Relaxed point defects in GeZr3O8 (Fmm2)

Each is one defect in a periodic cell, named by the atoms that it adds and removes. Nearby atoms may have rearranged, and its site needn't be the most stable one. Unless it was free, the lattice is the bulk crystal's, which may come from another functional.

One O vacancy (Ge8O63Zr24), relaxed in r2SCAN:
95
Lattice="0 0 -10.6587 6.989 -7.1795 5.3294 -6.989 -7.1795 -5.3294" pbc="T T T"
Zr -3.495 -8.979 -13.208
O -3.043 -10.792 -12.423
O -3.91 -7.144 -12.408
O -3.181 -3.64 -12.399
O -1.716 -5.58 -11.57
O -1.767 -8.727 -11.547
Ge -1.646 -7.147 -10.723
Zr -1.749 -10.745 -10.631
Zr -5.188 -7.231 -10.637
Zr -1.88 -3.584 -10.637
O -0.001 -3.445 -9.863
O -0.022 -7.153 -9.759
O -3.164 -7.148 -9.754
O -0.024 -0.073 -9.804
O -1.865 -2.132 -8.95
O 1.845 -2.086 -8.965
O 1.648 -12.156 -8.937
O -1.697 -12.132 -8.937
O 1.685 -9.406 -8.921
O -1.748 -9.347 -8.945
O -5.181 -8.681 -8.945
O -5.32 -5.806 -8.919
O -1.774 -5.028 -8.941
O 1.755 -4.994 -8.924
Zr -0.011 -1.89 -8.139
Zr -3.482 -8.976 -7.954
Zr -0.03 -8.996 -7.954
Zr -3.539 -5.397 -8.037
Zr -0.013 -5.312 -7.966
Zr -0.025 -12.57 -7.903
Zr 3.412 -9.01 -7.935
O -3.107 -7.153 -7.09
O 3.051 -7.175 -7.093
O 0.01 -3.54 -7.065
O 0.037 -0.095 -7.112
O -0.102 -10.754 -6.962
O -0.033 -7.148 -7.034
O -1.735 -12.442 -6.226
O 1.637 -12.398 -6.224
O 1.749 -9.194 -6.211
O -1.816 -9.148 -6.21
O -5.166 -8.763 -6.247
O 5.071 -8.799 -6.227
O -5.383 -5.609 -6.236
O 5.283 -5.565 -6.235
O -1.74 -5.177 -6.24
O 1.738 -5.187 -6.234
O -1.904 -2.048 -6.219
O 1.871 -2.031 -6.221
Ge -1.589 -10.796 -5.492
Ge 5.371 -7.195 -5.492
Ge 1.582 -10.799 -5.415
Ge -5.382 -7.197 -5.424
Ge -1.695 -3.613 -5.387
Ge 1.649 -3.606 -5.407
Zr -1.858 -7.168 -5.289
Zr 1.868 -7.176 -5.269
O -0.057 -0.282 -4.563
O -3.1 -10.856 -4.469
O 0 -7.286 -4.462
O 3.865 -7.05 -4.468
O -3.87 -7.041 -4.454
O -0.017 -3.58 -4.472
O 3.099 -10.893 -4.444
O -0.02 -10.766 -4.397
O -3.212 -3.692 -4.416
O 3.16 -3.654 -4.416
O 1.81 -8.673 -3.6
O -1.826 -8.625 -3.583
O -1.764 -5.725 -3.604
O 1.751 -5.72 -3.606
Zr -0.039 -1.741 -2.8
Zr -0.012 -8.876 -2.718
Zr -3.547 -5.381 -2.732
Zr 3.52 -5.377 -2.715
Zr -0.04 -12.593 -2.565
Zr -0.01 -5.404 -2.645
Zr 3.47 -9.027 -2.546
O 3.002 -10.84 -1.758
O 3.856 -7.175 -1.763
O -0.062 -3.557 -1.791
O 3.146 -3.604 -1.753
O 0.089 -7.178 -1.687
O -0.028 -10.728 -1.611
O 1.768 -8.79 -0.876
O 1.733 -5.527 -0.902
Ge 1.553 -7.154 -0.158
Zr 1.69 -10.769 0.026
Zr 1.901 -3.57 0.037
Zr 5.047 -7.238 0.05
O 3.058 -7.167 0.883
O 5.096 -8.718 1.714
O 5.236 -5.806 1.744
Zr 3.489 -5.381 2.661
O 6.875 -7.255 3.605
